Relaxed structures: Fm-3m LaSe(100) on C2/m NbAs2(001)

8 cells of LaSe(100) on 9 of NbAs2(001), with [03-1] along [1-50]; the film is strained by +1.2% and −4.3% in the plane and +0.6% along its normal. The learned potential PET-MAD placed the film on the substrate, for up to three pairs of terminations. DFT then relaxed up to 6 Å on each side of the interface, with the rest of the substrate held and the rest of the film rigid, and the same atoms of each slab alone.

The interface (72 As, 32 La, 36 Nb and 32 Se atoms), relaxed in r2SCAN+rVV10:
172
Lattice="-8.5113 -4.6809 0 5.1067 -14.0428 0 0 0 38.4" pbc="T T F"
As -3.404 -15.586 6.783
As 0.001 -15.586 6.783
As -5.106 -10.905 6.783
As -1.702 -10.905 6.783
As 1.703 -10.905 6.783
As -6.808 -6.224 6.783
As -3.404 -6.224 6.783
As 0.001 -6.224 6.783
As -1.702 -1.543 6.783
Nb -1.701 -17.084 8.174
Nb -3.404 -12.403 8.174
Nb 0.001 -12.403 8.174
Nb 3.406 -12.403 8.174
Nb -5.106 -7.722 8.174
Nb -1.701 -7.722 8.174
Nb 1.703 -7.722 8.174
Nb -3.404 -3.041 8.174
Nb 0.001 -3.041 8.174
As -1.699 -14.429 8.728
As 1.706 -14.429 8.728
As -3.401 -9.748 8.728
As 0.003 -9.748 8.728
As 3.408 -9.748 8.728
As -5.103 -5.067 8.728
As -1.699 -5.067 8.728
As 1.706 -5.067 8.728
As 0.003 -0.386 8.728
As -3.404 -16.593 10.272
As 0 -16.593 10.272
As -5.107 -11.912 10.272
As -1.702 -11.912 10.272
As 1.702 -11.912 10.272
As -6.809 -7.231 10.272
As -3.404 -7.231 10.272
As 0 -7.231 10.272
As -1.702 -2.551 10.272
Nb -3.404 -13.923 10.865
Nb 0.001 -13.923 10.865
Nb 3.405 -13.923 10.865
Nb -5.106 -9.242 10.865
Nb -1.701 -9.242 10.865
Nb 1.703 -9.242 10.865
Nb -6.808 -4.561 10.865
Nb -3.404 -4.561 10.865
Nb 0.001 -4.561 10.865
As -1.702 -14.761 12.729
As 1.702 -14.761 12.729
As -3.405 -10.08 12.729
As 0 -10.08 12.729
As 3.405 -10.08 12.729
As -5.107 -5.399 12.729
As -1.702 -5.399 12.729
As 1.702 -5.399 12.729
As 0 -0.718 12.729
As -1.702 -17.173 13.117
As -3.405 -12.492 13.117
As 0 -12.492 13.117
As 3.405 -12.492 13.117
As -5.107 -7.811 13.117
As -1.702 -7.811 13.117
As 1.702 -7.811 13.117
As -3.405 -3.13 13.117
As 0 -3.13 13.117
Nb -3.429 -18.025 14.975
Nb -5.114 -13.327 14.989
Nb -1.719 -13.327 14.973
Nb 1.685 -13.322 14.988
Nb -6.799 -8.656 15.018
Nb 0.011 -8.652 14.966
Nb -3.397 -8.636 15.008
Nb -5.092 -3.955 15.02
Nb -1.695 -3.956 15.019
As -3.355 -5.955 15.505
As -3.426 -15.357 15.603
As -0.021 -15.323 15.599
As -5.089 -10.659 15.624
As -1.705 -10.661 15.607
As 1.693 -10.657 15.581
As -6.817 -5.959 15.631
As 0.029 -5.979 15.592
As -1.722 -1.27 15.668
As -1.726 -17.345 16.96
As -3.425 -12.718 17.01
As -0.028 -12.733 17.009
As 3.38 -12.71 17.002
As -1.64 -8.091 17.036
As 0.02 -3.216 17.001
As -5.126 -8.117 17.103
As 1.682 -8.069 17.052
As -3.382 -3.393 17.064
Nb -5.025 -5.511 17.54
Nb -1.635 -5.458 17.576
Nb -1.775 -14.724 17.654
Nb 1.645 -14.742 17.691
Nb -3.372 -10.091 17.706
Nb 0.011 -10.082 17.65
Nb 3.381 -10.103 17.672
Nb 1.74 -5.425 17.673
Nb -0.011 -0.536 17.754
As -3.186 -6.604 19.272
As -0.051 -4.252 19.327
As -0.187 -15.544 19.421
As 1.683 -11.015 19.374
As -3.51 -15.514 19.466
As -5.137 -10.86 19.499
As -1.595 -10.827 19.486
As -6.45 -4.801 19.473
As -1.844 -1.02 19.597
La -3.415 -3.754 20.112
La -5.635 -7.875 20.302
La -0.838 -7.634 21.022
La 0.582 -13.259 21.209
La -1.945 -16.899 21.681
La -3.266 -11.119 21.811
La 3.036 -9.975 21.775
La -0.983 -1.843 22.217
Se -1.198 -4.859 22.343
Se -3.421 -8.261 22.43
Se -2.418 -13.961 22.453
Se 3.52 -12.873 22.482
Se -0.019 -10.445 22.468
Se 2.191 -7.212 22.473
Se -6.656 -5.899 22.511
Se 0.994 -16.093 22.563
Se -2.093 -16.993 25.288
Se -3.013 -11.153 25.285
Se 2.996 -9.987 25.311
La -0.862 -4.772 25.315
La -2.524 -14.066 25.413
Se 0.455 -13.48 25.387
La 3.43 -12.901 25.437
La -0.005 -10.57 25.379
Se -6.405 -8.823 25.403
La -3.436 -8.221 25.367
Se -0.466 -7.668 25.415
La 2.5 -7.073 25.361
La -6.745 -5.883 25.435
Se -3.812 -5.294 25.427
La -4.229 -2.372 25.442
Se -1.229 -1.806 25.355
Se -2.552 -14.082 28.442
Se 3.406 -12.911 28.442
Se 0.001 -10.571 28.442
Se -3.403 -8.23 28.442
Se 2.555 -7.06 28.442
Se -6.808 -5.89 28.442
Se -0.85 -4.72 28.442
Se -4.254 -2.379 28.442
La -2.126 -17.007 28.489
La 0.427 -13.496 28.489
La -2.977 -11.155 28.489
La 2.981 -9.985 28.489
La -6.382 -8.815 28.489
La -0.424 -7.645 28.489
La -3.828 -5.304 28.489
La -1.275 -1.794 28.489
La -2.554 -14.078 31.353
La 3.404 -12.908 31.353
La -0.001 -10.568 31.353
La -3.405 -8.227 31.353
La 2.552 -7.057 31.353
La -6.81 -5.887 31.353
La -0.852 -4.717 31.353
La -4.257 -2.376 31.353
Se -2.127 -17.004 31.671
Se 0.426 -13.494 31.671
Se -2.978 -11.153 31.671
Se 2.98 -9.983 31.671
Se -6.383 -8.813 31.671
Se -0.425 -7.643 31.671
Se -3.829 -5.302 31.671
Se -1.276 -1.791 31.671

The strained slab of Fm-3m LaSe(100) alone (32 La and 32 Se atoms), relaxed in r2SCAN+rVV10:
64
Lattice="-8.5113 -4.6809 0 5.1067 -14.0428 0 0 0 23.04" pbc="T T F"
Se 0.922 -16.068 6.774
Se -2.483 -13.728 6.774
Se 3.475 -12.558 6.774
Se -5.887 -11.387 6.774
Se 0.071 -10.217 6.774
Se -3.334 -7.877 6.774
Se -6.738 -5.536 6.774
Se -0.78 -4.366 6.774
La -2.057 -16.654 7.109
La 0.497 -13.143 7.109
La -2.908 -10.802 7.109
La 3.05 -9.632 7.109
La -6.312 -8.462 7.109
La -0.354 -7.292 7.109
La -3.759 -4.951 7.109
La -1.206 -1.441 7.109
La 0.922 -16.07 9.926
La -2.482 -13.73 9.926
La 3.475 -12.559 9.926
La -5.887 -11.389 9.926
La 0.071 -10.219 9.926
La -3.333 -7.878 9.926
La -6.738 -5.538 9.926
La -0.78 -4.368 9.926
Se -2.057 -16.655 10.047
Se 0.497 -13.145 10.047
Se -2.908 -10.804 10.047
Se 3.05 -9.634 10.047
Se -6.312 -8.464 10.047
Se -0.354 -7.293 10.047
Se -3.759 -4.953 10.047
Se -1.206 -1.442 10.047
Se 0.923 -16.072 13.009
Se -2.482 -13.732 13.009
Se 3.476 -12.562 13.009
Se -5.886 -11.391 13.009
Se 0.071 -10.221 13.009
Se -3.333 -7.881 13.009
Se -6.738 -5.54 13.009
Se -0.78 -4.37 13.009
La -2.056 -16.657 13.057
La 0.497 -13.146 13.057
La -2.907 -10.806 13.057
La 3.051 -9.636 13.057
La -6.312 -8.465 13.057
La -0.354 -7.295 13.057
La -3.758 -4.955 13.057
La -1.205 -1.444 13.057
La 0.92 -16.069 15.92
La -2.484 -13.729 15.92
La 3.474 -12.558 15.92
La -5.889 -11.388 15.92
La 0.069 -10.218 15.92
La -3.335 -7.878 15.92
La -6.74 -5.537 15.92
La -0.782 -4.367 15.92
Se -2.057 -16.654 16.238
Se 0.497 -13.144 16.238
Se -2.908 -10.803 16.238
Se 3.05 -9.633 16.238
Se -6.312 -8.463 16.238
Se -0.355 -7.293 16.238
Se -3.759 -4.952 16.238
Se -1.206 -1.442 16.238

The interface (72 As, 32 La, 36 Nb and 32 Se atoms), relaxed in r2SCAN+rVV10:
172
Lattice="-8.5113 -4.6809 0 5.1067 -14.0428 0 0 0 38.4" pbc="T T F"
As -1.712 -17.552 7.233
As -3.414 -12.871 7.233
As -0.01 -12.871 7.233
As 3.395 -12.871 7.233
As -5.117 -8.19 7.233
As -1.712 -8.19 7.233
As 1.693 -8.19 7.233
As -3.414 -3.509 7.233
As -0.01 -3.509 7.233
Nb -3.405 -15.441 7.572
Nb 0 -15.441 7.572
Nb -5.107 -10.761 7.572
Nb -1.703 -10.761 7.572
Nb 1.702 -10.761 7.572
Nb -6.809 -6.08 7.572
Nb -3.405 -6.08 7.572
Nb 0 -6.08 7.572
Nb -1.703 -1.399 7.572
As -1.703 -15.709 9.454
As 1.702 -15.709 9.454
As -3.405 -11.028 9.454
As -0.001 -11.028 9.454
As 3.404 -11.028 9.454
As -5.107 -6.347 9.454
As -1.703 -6.347 9.454
As 1.702 -6.347 9.454
As -0.001 -1.666 9.454
Nb -3.405 -17.798 9.615
Nb -5.108 -13.117 9.615
Nb -1.703 -13.117 9.615
Nb 1.701 -13.117 9.615
Nb -6.81 -8.437 9.615
Nb -3.405 -8.437 9.615
Nb -0.001 -8.437 9.615
Nb -5.108 -3.756 9.615
Nb -1.703 -3.756 9.615
As -3.406 -13.895 11.547
As -0.001 -13.895 11.547
As 3.403 -13.895 11.547
As -5.108 -9.214 11.547
As -1.703 -9.214 11.547
As 1.701 -9.214 11.547
As -6.81 -4.533 11.547
As -3.406 -4.533 11.547
As -0.001 -4.533 11.547
As -3.405 -16.34 11.952
As 0 -16.34 11.952
As -5.107 -11.659 11.952
As -1.702 -11.659 11.952
As 1.702 -11.659 11.952
As -6.809 -6.978 11.952
As -3.405 -6.978 11.952
As 0 -6.978 11.952
As -1.702 -2.297 11.952
Nb -1.702 -17.173 13.824
Nb -3.405 -12.492 13.824
Nb 0 -12.492 13.824
Nb 3.405 -12.492 13.824
Nb -5.107 -7.811 13.824
Nb -1.702 -7.811 13.824
Nb 1.702 -7.811 13.824
Nb -3.405 -3.13 13.824
Nb 0 -3.13 13.824
As -1.701 -14.503 14.448
As -0.03 -9.824 14.393
As 3.417 -9.817 14.431
As -5.1 -5.13 14.435
As -1.672 -5.127 14.436
As 1.713 -14.502 14.463
As -3.431 -9.818 14.451
As 1.724 -5.139 14.476
As -0.021 -0.453 14.465
As 1.682 -11.893 15.84
As -0.005 -7.208 15.821
As -3.428 -16.569 15.889
As 0.004 -16.589 15.876
As -5.111 -11.892 15.891
As -1.698 -11.92 15.861
As -6.788 -7.193 15.874
As -3.398 -7.211 15.871
As -1.673 -2.511 15.88
Nb 1.655 -9.239 16.42
Nb -3.405 -13.915 16.515
Nb 0.005 -13.946 16.519
Nb -1.723 -9.254 16.485
Nb -6.831 -4.539 16.486
Nb -3.346 -4.546 16.493
Nb 0.059 -4.528 16.531
Nb 3.359 -13.872 16.572
Nb -5.098 -9.224 16.583
As -0.061 -10.264 18.142
As 3.313 -9.889 18.347
As -1.636 -5.404 18.34
As -5.049 -5.343 18.265
As -1.712 -14.878 18.362
As 1.706 -14.832 18.443
As -3.407 -10.073 18.518
As 1.694 -5.412 18.494
As -0.002 -0.578 18.474
As 1.209 -7.959 18.708
As -1.365 -7.833 18.688
As 0.224 -3.026 18.749
As -1.737 -17.297 18.807
As 0.071 -12.682 18.824
As -3.222 -12.539 18.787
As 2.962 -12.32 18.78
As -5.092 -7.747 18.76
As -3.223 -3.293 18.787
La -5.288 -11.642 20.784
La 1.086 -10.5 20.815
La -6.247 -5.991 20.827
La -0.295 -4.737 21.028
La -1.696 -13.801 21.194
La 4.418 -12.916 21.23
La -2.862 -8.257 21.22
La -3.528 -2.227 21.443
Se -4.628 -14.544 21.942
Se -3.265 -5.298 21.931
Se -2.067 -10.989 21.967
Se -5.8 -8.856 22.015
Se 0.271 -7.626 21.989
Se -0.571 -1.807 22.017
Se -1.294 -16.805 22.088
Se 1.335 -13.331 22.073
Se -1.77 -13.987 24.849
Se 4.19 -12.83 24.837
Se -2.672 -8.157 24.825
Se -3.49 -2.299 24.823
La -4.754 -14.58 24.929
Se -5.191 -11.665 24.871
La -2.202 -11.068 24.937
Se 0.783 -10.483 24.888
La 0.33 -7.569 24.922
Se -6.069 -5.818 24.869
La -3.103 -5.242 24.924
Se -0.131 -4.653 24.858
La -1.359 -16.922 24.993
La 1.208 -13.399 24.986
La -5.659 -8.751 24.956
La -0.514 -1.722 24.978
Se -1.371 -16.93 27.97
Se -4.776 -14.59 27.97
La -1.797 -14.004 28.017
Se 1.182 -13.42 27.97
La 4.161 -12.834 28.017
La -5.201 -11.664 28.017
Se -2.223 -11.079 27.97
La 0.757 -10.494 28.017
Se -5.627 -8.739 27.97
La -2.648 -8.153 28.017
Se 0.331 -7.569 27.97
La -6.052 -5.813 28.017
Se -3.074 -5.228 27.97
La -0.094 -4.643 28.017
La -3.499 -2.302 28.017
Se -0.52 -1.718 27.97
La -1.374 -16.927 30.881
La -4.778 -14.587 30.881
La 1.18 -13.417 30.881
La -2.225 -11.076 30.881
La -5.629 -8.736 30.881
La 0.329 -7.566 30.881
La -3.076 -5.225 30.881
La -0.522 -1.714 30.881
Se -1.797 -14.002 31.199
Se 4.16 -12.832 31.199
Se -5.202 -11.662 31.199
Se 0.756 -10.491 31.199
Se -2.648 -8.151 31.199
Se -6.053 -5.811 31.199
Se -0.095 -4.64 31.199
Se -3.5 -2.3 31.199

The interface (72 As, 32 La, 36 Nb and 32 Se atoms), relaxed in r2SCAN+rVV10:
172
Lattice="-8.5113 -4.6809 0 5.1067 -14.0428 0 0 0 38.4" pbc="T T F"
As -3.403 -13.319 7.331
As 0.001 -13.319 7.331
As 3.406 -13.319 7.331
As -5.106 -8.638 7.331
As -1.701 -8.638 7.331
As 1.703 -8.638 7.331
As -6.808 -3.958 7.331
As -3.403 -3.958 7.331
As 0.001 -3.958 7.331
As -3.403 -16.298 7.788
As 0.001 -16.298 7.788
As -5.106 -11.617 7.788
As -1.701 -11.617 7.788
As 1.703 -11.617 7.788
As -6.808 -6.936 7.788
As -3.403 -6.936 7.788
As 0.001 -6.936 7.788
As -1.701 -2.255 7.788
Nb -1.704 -17.086 9.812
Nb -3.406 -12.405 9.812
Nb -0.001 -12.405 9.812
Nb 3.403 -12.405 9.812
Nb -5.108 -7.725 9.812
Nb -1.704 -7.724 9.812
Nb 1.701 -7.724 9.812
Nb -3.406 -3.043 9.812
Nb -0.001 -3.044 9.812
As -1.7 -14.414 10.325
As 1.704 -14.414 10.325
As -3.402 -9.733 10.325
As 0.002 -9.733 10.325
As 3.407 -9.733 10.325
As -5.105 -5.052 10.325
As -1.7 -5.052 10.325
As 1.704 -5.052 10.325
As 0.002 -0.371 10.325
As -3.407 -16.589 11.884
As -0.003 -16.589 11.884
As -5.11 -11.908 11.884
As -1.705 -11.908 11.884
As 1.699 -11.908 11.884
As -6.812 -7.227 11.884
As -3.407 -7.227 11.884
As -0.003 -7.227 11.884
As -1.705 -2.546 11.884
Nb -3.405 -13.928 12.441
Nb 0 -13.928 12.441
Nb 3.405 -13.928 12.441
Nb -5.107 -9.247 12.441
Nb -1.702 -9.247 12.441
Nb 1.702 -9.247 12.441
Nb -6.809 -4.566 12.441
Nb -3.404 -4.566 12.441
Nb 0 -4.566 12.441
As -1.702 -14.761 14.314
As 1.702 -14.761 14.314
As -3.405 -10.08 14.314
As 0 -10.08 14.314
As 3.405 -10.08 14.314
As -5.107 -5.399 14.314
As -1.702 -5.399 14.314
As 1.702 -5.399 14.314
As 0 -0.718 14.314
As -1.683 -17.191 14.701
As -3.404 -12.525 14.708
As 0.019 -12.522 14.711
As 3.398 -12.519 14.713
As -5.107 -7.832 14.683
As -1.689 -7.848 14.709
As 1.686 -7.839 14.709
As -3.402 -3.156 14.703
As -0.033 -3.151 14.695
Nb -3.375 -18.03 16.592
Nb -5.136 -13.366 16.592
Nb -1.671 -13.353 16.607
Nb 1.703 -13.384 16.628
Nb -6.83 -8.678 16.564
Nb -3.426 -8.683 16.585
Nb 0.001 -8.686 16.622
Nb -5.096 -3.993 16.614
Nb -1.718 -4.009 16.612
As -3.388 -15.351 17.049
As -5.069 -10.711 16.996
As -6.816 -6.029 17.042
As -3.367 -6.029 17.092
As -0.085 -6.044 17.056
As -1.677 -1.339 17.129
As 0.018 -15.39 17.202
As -1.718 -10.693 17.155
As 1.696 -10.72 17.216
As -3.429 -12.768 18.62
As -5.249 -8.195 18.711
As -1.706 -8.171 18.695
As -1.69 -17.574 18.756
As -0.035 -12.906 18.798
As 3.563 -12.876 18.768
Nb 1.724 -5.726 18.847
As -3.382 -3.467 18.78
As -0.007 -3.65 18.86
As 1.704 -8.376 19.049
Nb -5.091 -5.54 18.969
Nb -1.819 -14.875 19.085
Nb 1.801 -14.759 19.133
Nb 3.548 -10.214 19.116
Nb -3.522 -10.057 19.075
Nb 0.079 -0.988 19.071
Nb -0.06 -10.304 19.178
Nb -1.75 -5.53 19.163
La -3.075 -17.562 21.446
Se -3.442 -14.757 21.474
La -4.02 -11.935 21.494
La -4.797 -5.899 21.515
La -2.209 -2.542 21.454
La -1.24 -8.207 21.592
La 1.245 -4.69 21.554
La -0.449 -14.052 21.714
La 2 -10.543 21.712
Se 2.449 -13.62 21.848
Se -0.972 -11.121 21.754
Se -4.179 -8.95 21.807
Se -7.814 -6.414 21.799
Se -1.76 -5.378 21.855
Se -5.201 -2.969 22.038
Se 1.622 -7.594 22.151
Se -4.728 -5.969 24.747
Se -3.063 -17.655 24.756
La -3.485 -14.739 24.759
Se -0.515 -14.148 24.836
Se -3.866 -11.811 24.778
La -0.895 -11.205 24.803
Se 2.069 -10.646 24.823
La -4.291 -8.899 24.845
Se -1.323 -8.287 24.809
La -7.72 -6.516 24.831
La -1.749 -5.362 24.844
Se 1.242 -4.76 24.792
Se -2.186 -2.45 24.769
La 2.47 -13.585 24.861
La -5.175 -3.031 24.914
La 1.663 -7.699 24.986
La -3.036 -17.659 27.924
Se -3.462 -14.734 27.876
La -0.483 -14.148 27.924
Se 2.496 -13.564 27.876
La -3.887 -11.808 27.924
Se -0.909 -11.223 27.876
La 2.071 -10.638 27.924
Se -4.313 -8.883 27.876
La -1.334 -8.297 27.924
Se 1.645 -7.713 27.876
Se -7.718 -6.542 27.876
La -4.738 -5.957 27.924
Se -1.76 -5.372 27.876
La 1.22 -4.787 27.924
Se -5.165 -3.032 27.876
La -2.185 -2.446 27.924
La -3.464 -14.731 30.788
La 2.494 -13.561 30.788
La -0.911 -11.22 30.788
La -4.315 -8.88 30.788
La 1.642 -7.709 30.788
La -7.72 -6.539 30.788
La -1.762 -5.369 30.788
La -5.167 -3.029 30.788
Se -3.037 -17.657 31.105
Se -0.484 -14.146 31.105
Se -3.888 -11.806 31.105
Se 2.07 -10.635 31.105
Se -1.335 -8.295 31.105
Se -4.739 -5.954 31.105
Se 1.219 -4.784 31.105
Se -2.186 -2.444 31.105
